Relaxed structures: Fd-3m Gd2Sn2O7(110) on Pca21 ZrO2(110)

1 cell of Gd2Sn2O7(110) on 2 of ZrO2(110), with [1-10] along [1-10]; the film is strained by −0.9% and −2.5% in the plane and +1.3% along its normal. The learned potential PET-MAD placed the film on the substrate, for up to three pairs of terminations. DFT then relaxed up to 6 Å on each side of the interface, with the rest of the substrate held and the rest of the film rigid, and the same atoms of each slab alone.

The interface (20 Gd, 150 O, 20 Sn and 40 Zr atoms), relaxed in r2SCAN+rVV10:
230
Lattice="0 7.3101 0 -10.1708 0 0 0 0 50.4" pbc="T T F"
O -6.729 0.464 6.632
O -1.644 0.464 6.632
O -8.956 3.359 6.6
O -3.87 3.359 6.6
O -6.319 3.262 6.807
O -1.233 3.262 6.807
Zr -10.133 4.946 7.048
Zr -5.048 4.946 7.048
Zr -5.152 1.582 7.081
Zr -0.067 1.582 7.081
O -9.315 6.869 7.142
O -4.23 6.869 7.142
O -6.858 5.369 7.962
O -1.773 5.369 7.962
Zr -7.617 3.383 8.385
Zr -2.532 3.383 8.385
Zr -7.601 7.21 8.397
Zr -2.515 7.21 8.397
O -8.891 1.692 8.709
O -3.805 1.692 8.709
O -6.326 1.618 8.83
O -1.24 1.618 8.83
O -9.399 4.556 8.822
O -4.314 4.556 8.822
O -8.907 6.861 10.203
O -3.821 6.861 10.203
O -6.909 3.972 10.251
O -1.823 3.972 10.251
O -6.36 6.755 10.366
O -1.275 6.755 10.366
Zr -10.14 1.262 10.517
Zr -5.055 1.262 10.517
Zr -5.103 5.088 10.661
Zr -0.018 5.088 10.661
O -9.458 3.098 11.117
O -4.373 3.098 11.117
O -6.919 1.59 11.568
O -1.833 1.59 11.568
Zr -7.62 6.93 12.08
Zr -2.534 6.93 12.08
Zr -7.62 3.395 12.205
Zr -2.534 3.395 12.205
O -8.899 5.247 12.332
O -3.814 5.247 12.332
O -9.462 0.697 12.427
O -4.376 0.697 12.427
O -6.357 5.114 12.459
O -1.271 5.114 12.459
O -6.919 0.184 13.909
O -1.833 0.184 13.909
O -8.899 3.077 13.877
O -3.814 3.077 13.877
O -6.357 2.944 14.005
O -1.271 2.944 14.005
Zr -10.163 4.796 14.131
Zr -5.077 4.796 14.131
Zr -10.163 1.261 14.256
Zr -5.077 1.261 14.256
O -9.462 6.601 14.768
O -4.376 6.601 14.768
O -6.919 5.098 15.22
O -1.833 5.098 15.22
Zr -7.62 3.129 15.732
Zr -2.534 3.129 15.732
Zr -7.62 6.904 15.857
Zr -2.534 6.904 15.857
O -8.899 1.446 15.984
O -3.814 1.446 15.984
O -6.357 1.312 16.111
O -1.271 1.312 16.111
O -9.462 4.205 16.079
O -4.376 4.205 16.079
O -8.899 6.585 17.529
O -3.814 6.585 17.529
O -6.919 3.693 17.562
O -1.833 3.693 17.562
O -6.357 6.452 17.657
O -1.271 6.452 17.657
Zr -10.163 0.994 17.783
Zr -5.077 0.994 17.783
Zr -10.163 4.769 17.908
Zr -5.077 4.769 17.908
O -9.462 2.799 18.42
O -4.376 2.799 18.42
O -6.905 1.291 18.876
O -1.811 1.298 18.897
Zr -7.661 6.629 19.352
Zr -2.507 6.626 19.37
Zr -7.639 3.105 19.496
Zr -2.499 3.117 19.509
O -8.909 4.953 19.636
O -3.813 4.968 19.612
O -4.322 0.413 19.721
O -6.377 4.831 19.722
O -9.458 0.422 19.762
O -1.275 4.812 19.808
O -6.341 2.686 21.234
O -8.893 2.776 21.163
O -3.765 2.846 21.198
O -6.835 7.121 21.16
O -1.769 7.126 21.226
O -1.272 2.676 21.378
Zr -5.103 4.546 21.355
Zr -5.092 1.024 21.494
Zr -10.116 4.468 21.623
Zr -10.135 0.992 21.671
O -9.418 6.315 22.113
O -4.325 6.326 22.07
O -6.839 4.817 22.558
O -1.746 4.794 22.888
Zr -2.576 2.843 23.03
Zr -7.622 2.865 23.034
Zr -7.561 6.696 23.036
O -3.808 1.168 23.141
Zr -2.548 6.704 23.057
O -8.785 1.126 23.205
O -4.43 3.967 23.249
O -6.316 1.029 23.276
O -9.283 3.9 23.39
O -1.381 1.056 23.485
O -6.524 3.062 24.926
O -6.476 6.261 24.889
Sn -5.144 4.644 24.966
Gd -5.013 1.069 25.063
O -3.575 6.198 25.11
O -3.482 3.064 25.267
O -3.164 0.943 26.797
O -8.926 0.959 26.916
O -1.601 4.634 26.885
O -5.588 4.666 26.917
Sn -2.529 6.38 26.927
O -6.079 0.995 27.002
Gd -7.535 2.774 27.024
Sn -2.483 2.835 26.969
O -8.634 4.645 27.055
Gd -7.479 6.479 27.05
O -1.098 2.525 28.371
O -1.125 6.741 28.354
O -3.678 3.019 28.566
O -3.682 6.212 28.554
Sn -9.991 0.963 28.666
Gd -10.032 4.643 28.689
Sn -4.94 4.62 28.832
Gd -4.986 0.975 28.882
O -8.809 2.537 29.146
O -6.244 3.093 29.086
O -6.234 6.165 29.098
O -8.802 6.711 29.147
O -0.734 0.968 30.608
O -1.11 4.628 30.645
O -6.598 0.974 30.653
O -3.663 0.971 30.702
Sn -7.511 2.807 30.673
Gd -2.36 2.786 30.692
O -8.37 4.628 30.701
O -4.06 4.625 30.67
Sn -7.507 6.447 30.677
Gd -2.36 6.469 30.675
O -8.763 2.535 32.245
O -6.219 3.062 32.246
O -6.227 6.183 32.247
O -8.754 6.727 32.245
Sn -10.033 0.973 32.53
Gd -4.947 0.972 32.528
Gd -10.032 4.629 32.53
Sn -4.948 4.626 32.528
O -1.141 2.528 32.812
O -3.668 3.071 32.811
O -3.677 6.189 32.812
O -1.133 6.72 32.814
O -9.149 0.961 34.397
O -6.205 0.972 34.398
O -3.299 0.974 34.398
Gd -7.489 2.798 34.397
Sn -2.404 2.799 34.397
O -8.773 4.626 34.397
O -5.831 4.634 34.397
O -1.506 4.624 34.395
Gd -7.489 6.453 34.397
Sn -2.405 6.454 34.397
O -1.141 2.527 35.983
O -3.668 3.072 35.981
O -3.678 6.19 35.982
O -1.133 6.717 35.983
Sn -10.033 0.971 36.264
Gd -4.947 0.974 36.266
Gd -10.032 4.627 36.264
Sn -4.948 4.628 36.266
O -8.762 2.534 36.548
O -6.226 6.183 36.548
O -8.754 6.726 36.547
O -6.218 3.065 36.55
O -6.592 0.969 38.132
O -3.688 0.971 38.133
O -0.746 0.979 38.133
Sn -7.491 2.799 38.133
Gd -2.403 2.798 38.133
O -8.385 4.629 38.134
O -4.063 4.616 38.133
O -1.12 4.627 38.134
Sn -7.49 6.455 38.133
Gd -2.404 6.453 38.133
O -8.784 2.533 39.67
O -6.21 3.051 39.674
O -6.21 6.199 39.676
O -8.785 6.722 39.67
Gd -5.052 0.972 39.849
Sn -4.952 4.625 39.957
Sn -9.991 0.973 40.125
Gd -9.981 4.629 40.07
O -3.693 3.012 40.265
O -3.692 6.239 40.261
O -1.13 2.519 40.39
O -1.13 6.735 40.387
O -8.632 4.627 41.729
O -5.837 4.623 41.746
O -6.021 0.971 41.778
Gd -7.497 2.791 41.824
Gd -7.5 6.467 41.826
O -8.905 0.972 41.894
Sn -2.475 2.889 41.869
O -1.493 4.628 41.923
Sn -2.476 6.365 41.867
O -2.946 0.971 42.257
O -3.699 3.141 43.457
O -3.7 6.109 43.453
Gd -4.943 0.973 43.572
Sn -5.162 4.627 43.61
O -6.271 2.918 43.867
O -6.274 6.334 43.867

The strained slab of Fd-3m Gd2Sn2O7(110) alone (20 Gd, 70 O and 20 Sn atoms), relaxed in r2SCAN+rVV10:
110
Lattice="0 7.3101 0 -10.1708 0 0 0 0 32" pbc="T T F"
O -6.226 2.937 6.483
O -6.226 6.326 6.483
Gd -4.853 0.977 6.741
Sn -5.114 4.632 6.755
O -3.66 3.157 6.92
O -3.66 6.106 6.92
O -2.84 0.977 8.015
O -8.858 0.977 8.464
Gd -7.434 2.794 8.518
Sn -2.457 2.885 8.506
O -1.499 4.632 8.468
Sn -2.458 6.379 8.507
Gd -7.434 6.469 8.518
O -5.932 0.977 8.565
O -8.605 4.632 8.571
O -5.759 4.631 8.629
O -1.096 2.513 9.956
O -1.096 6.751 9.957
O -3.672 3.002 10.103
O -3.672 6.261 10.104
Sn -9.945 0.977 10.216
Gd -9.968 4.631 10.255
Sn -4.92 4.632 10.445
Gd -5.048 0.978 10.568
O -8.766 2.548 10.699
O -6.201 3.075 10.727
O -6.2 6.189 10.724
O -8.766 6.715 10.698
O -0.692 0.976 12.186
Gd -2.318 2.785 12.243
O -1.078 4.632 12.212
Gd -2.318 6.48 12.241
O -6.612 0.977 12.281
O -3.641 0.977 12.291
Sn -7.509 2.817 12.265
O -8.372 4.632 12.281
O -4.013 4.632 12.252
Sn -7.508 6.446 12.262
O -8.751 2.54 13.832
O -6.207 3.067 13.834
O -6.215 6.188 13.834
O -8.742 6.732 13.832
Sn -10.021 0.978 14.117
Gd -4.935 0.977 14.115
Gd -10.02 4.634 14.117
Sn -4.936 4.631 14.115
O -1.129 2.533 14.399
O -3.656 3.076 14.398
O -3.665 6.194 14.399
O -1.121 6.725 14.401
O -9.136 0.966 15.984
O -6.193 0.977 15.985
O -3.288 0.979 15.985
Gd -7.477 2.803 15.984
Sn -2.392 2.804 15.984
O -8.761 4.631 15.984
O -5.819 4.639 15.984
O -1.494 4.63 15.983
Gd -7.477 6.459 15.984
Sn -2.393 6.459 15.984
O -1.129 2.533 17.57
O -3.656 3.077 17.568
O -3.666 6.195 17.569
O -1.121 6.723 17.57
Sn -10.021 0.976 17.851
Gd -4.935 0.979 17.853
Gd -10.02 4.632 17.851
Sn -4.936 4.633 17.853
O -8.75 2.539 18.135
O -6.206 3.07 18.137
O -6.214 6.188 18.136
O -8.742 6.731 18.134
O -6.58 0.974 19.719
O -3.676 0.976 19.72
O -0.734 0.984 19.721
Sn -7.479 2.804 19.721
Gd -2.391 2.803 19.721
O -8.373 4.635 19.721
O -4.051 4.621 19.72
O -1.108 4.632 19.721
Sn -7.478 6.46 19.72
Gd -2.392 6.458 19.721
O -8.773 2.539 21.257
O -6.198 3.056 21.261
O -6.198 6.204 21.263
O -8.773 6.727 21.257
Gd -5.04 0.977 21.437
Sn -4.94 4.63 21.544
Sn -9.979 0.978 21.712
Gd -9.969 4.634 21.657
O -3.68 6.245 21.848
O -3.681 3.017 21.852
O -1.118 2.525 21.978
O -1.118 6.74 21.974
O -8.62 4.632 23.316
O -5.825 4.628 23.333
O -6.009 0.976 23.365
Gd -7.485 2.796 23.412
Gd -7.488 6.472 23.413
O -8.893 0.977 23.481
Sn -2.463 2.894 23.456
O -1.481 4.633 23.51
Sn -2.464 6.37 23.454
O -2.934 0.976 23.844
O -3.687 3.146 25.044
O -3.688 6.114 25.04
Gd -4.931 0.978 25.159
Sn -5.15 4.632 25.198
O -6.259 2.923 25.454
O -6.261 6.34 25.454

The interface (20 Gd, 150 O, 20 Sn and 40 Zr atoms), relaxed in r2SCAN+rVV10:
230
Lattice="0 7.3101 0 -10.1708 0 0 0 0 51.2" pbc="T T F"
O -7.349 5.507 6.674
O -2.263 5.507 6.674
Zr -7.817 3.627 7.441
Zr -2.732 3.627 7.441
O -6.318 1.583 7.544
O -1.233 1.583 7.544
O -8.8 1.667 7.562
O -3.714 1.667 7.562
Zr -7.548 7.285 7.605
Zr -2.463 7.285 7.605
O -9.598 4.38 7.705
O -4.513 4.38 7.705
O -7.006 4.057 9.145
O -1.921 4.057 9.145
O -8.927 6.842 9.062
O -3.842 6.842 9.062
Zr -10.154 1.344 9.179
Zr -5.069 1.344 9.179
O -6.351 6.774 9.237
O -1.265 6.774 9.237
Zr -10.163 5.056 9.5
Zr -5.078 5.056 9.5
O -9.506 3.089 10.023
O -4.421 3.089 10.023
O -6.958 1.618 10.389
O -1.873 1.618 10.389
Zr -7.651 6.98 10.977
Zr -2.566 6.98 10.977
Zr -7.636 3.383 11.106
Zr -2.551 3.383 11.106
O -8.896 5.254 11.213
O -3.811 5.254 11.213
O -9.47 0.701 11.283
O -4.384 0.701 11.283
O -6.359 5.104 11.329
O -1.274 5.104 11.329
O -8.899 3.077 12.745
O -3.814 3.077 12.745
O -6.919 0.184 12.778
O -1.833 0.184 12.778
O -6.357 2.944 12.873
O -1.271 2.944 12.873
Zr -10.163 4.796 13
Zr -5.077 4.796 13
Zr -10.163 1.261 13.124
Zr -5.077 1.261 13.124
O -9.462 6.601 13.637
O -4.376 6.601 13.637
O -6.919 5.098 14.089
O -1.833 5.098 14.089
Zr -7.62 3.129 14.601
Zr -2.534 3.129 14.601
Zr -7.62 6.904 14.726
Zr -2.534 6.904 14.726
O -8.899 1.446 14.852
O -3.814 1.446 14.852
O -9.462 4.205 14.947
O -4.376 4.205 14.947
O -6.357 1.312 14.98
O -1.271 1.312 14.98
O -6.919 3.693 16.43
O -1.833 3.693 16.43
O -8.899 6.585 16.397
O -3.814 6.585 16.397
O -6.357 6.452 16.525
O -1.271 6.452 16.525
Zr -10.163 0.994 16.652
Zr -5.077 0.994 16.652
Zr -10.163 4.769 16.776
Zr -5.077 4.769 16.776
O -9.462 2.799 17.289
O -4.376 2.799 17.289
O -6.919 1.297 17.741
O -1.833 1.297 17.741
Zr -7.62 6.637 18.253
Zr -2.534 6.637 18.253
Zr -7.62 3.102 18.378
Zr -2.534 3.102 18.378
O -8.899 4.954 18.504
O -3.814 4.954 18.504
O -9.462 0.403 18.599
O -4.376 0.403 18.599
O -6.357 4.821 18.632
O -1.271 4.821 18.632
O -8.887 2.775 20.036
O -3.832 2.774 20.036
O -1.258 2.62 20.139
O -6.946 7.211 20.107
O -1.825 7.198 20.074
O -6.362 2.667 20.198
Zr -10.154 4.497 20.276
Zr -5.102 4.506 20.292
Zr -5.136 0.946 20.409
Zr -10.126 0.955 20.425
O -9.504 6.29 20.988
O -4.409 6.301 20.979
O -1.88 4.763 21.308
O -6.936 4.845 21.397
Zr -2.542 2.822 21.838
Zr -7.626 2.87 21.96
Zr -2.504 6.56 21.992
O -8.882 1.136 22.168
O -3.812 1.116 22.154
O -9.531 3.852 22.198
O -4.401 3.911 22.231
Zr -7.65 6.596 22.204
O -1.276 1.026 22.282
O -6.375 1.074 22.35
O -1.958 3.339 23.676
O -7.026 3.567 23.726
O -1.29 6.136 23.672
Zr -4.991 0.614 23.835
O -8.964 6.28 23.836
O -6.276 6.293 23.827
O -3.712 6.277 23.802
Zr -0.025 0.623 23.864
Zr -0.078 4.322 24.016
Zr -5.244 4.424 23.953
O -9.747 2.464 24.641
O -4.686 2.479 24.557
O -1.34 0.637 25.556
Sn -2.526 6.228 25.6
Gd -2.692 2.635 25.738
O -1.214 4.62 25.808
O -4.104 4.739 25.905
O -4.081 0.378 25.95
O -4.465 2.601 27.509
O -6.037 6.247 27.603
O -2.065 6.325 27.615
Sn -5.105 0.706 27.674
Gd -0.176 0.826 27.723
O -8.903 2.616 27.675
O -1.615 2.595 27.712
Sn -5.118 4.484 27.686
O -9.198 6.271 27.734
Gd -0.164 4.396 27.822
O -6.532 1.057 29.053
O -6.519 4.147 29.087
O -3.969 0.555 29.306
O -3.947 4.666 29.282
Sn -7.82 2.603 29.395
Gd -7.795 6.272 29.389
Sn -2.69 6.273 29.532
Gd -2.657 2.599 29.611
O -1.397 0.499 29.808
O -1.404 4.729 29.824
O -9.008 1.028 29.86
O -8.989 4.187 29.892
O -6.906 2.598 31.329
Gd -5.276 0.789 31.411
Sn -0.131 0.775 31.394
O -3.983 2.611 31.431
O -1.04 2.61 31.376
Gd -5.281 4.427 31.404
Sn -0.13 4.446 31.406
O -9.447 6.266 31.43
O -6.538 6.266 31.355
O -3.57 6.261 31.385
O -1.413 0.509 32.969
O -9.056 1.054 32.967
O -9.047 4.172 32.968
O -1.421 4.699 32.969
Sn -7.777 2.61 33.252
Gd -2.693 2.609 33.25
Gd -7.778 6.266 33.252
Sn -2.692 6.263 33.25
O -3.963 0.516 33.534
O -6.507 1.047 33.536
O -6.499 4.165 33.535
O -3.971 4.708 33.533
Sn -5.234 0.781 35.12
Gd -0.151 0.781 35.12
O -8.662 2.599 35.12
O -4.34 2.612 35.12
O -1.434 2.609 35.12
Sn -5.235 4.437 35.119
Gd -0.15 4.435 35.12
O -9.037 6.263 35.119
O -6.133 6.262 35.118
O -1.808 6.271 35.12
O -3.962 0.517 36.704
O -6.506 1.044 36.705
O -6.498 4.165 36.705
O -3.971 4.709 36.703
Sn -7.777 2.608 36.987
Gd -2.693 2.611 36.989
Gd -7.778 6.264 36.986
Sn -2.692 6.265 36.988
O -1.413 0.51 37.271
O -9.056 1.053 37.27
O -9.048 4.171 37.27
O -1.421 4.702 37.272
Gd -5.236 0.78 38.856
Sn -0.15 0.782 38.855
O -6.894 2.616 38.856
O -3.952 2.608 38.855
O -1.048 2.606 38.854
Gd -5.236 4.436 38.856
Sn -0.149 4.436 38.856
O -9.425 6.267 38.857
O -6.519 6.264 38.856
O -3.576 6.253 38.856
O -1.43 0.526 40.398
O -9.025 1.049 40.392
O -9.026 4.171 40.392
O -1.429 4.688 40.396
Gd -2.587 2.609 40.572
Sn -2.688 6.263 40.679
Sn -7.819 2.61 40.847
Gd -7.83 6.266 40.792
O -3.947 0.566 40.983
O -3.946 4.649 40.987
O -6.509 1.062 41.11
O -6.51 4.157 41.113
Gd -0.14 0.794 42.548
O -1.618 2.608 42.5
Gd -0.143 4.428 42.547
O -9.178 6.264 42.451
O -1.803 6.26 42.468
Sn -5.164 0.692 42.589
O -8.905 2.609 42.616
Sn -5.164 4.526 42.592
O -6.147 6.265 42.646
O -4.694 2.608 42.98
O -3.94 0.436 44.175
O -3.941 4.778 44.179
Gd -2.697 2.61 44.294
Sn -2.477 6.264 44.333
O -1.366 0.662 44.59
O -1.368 4.555 44.589
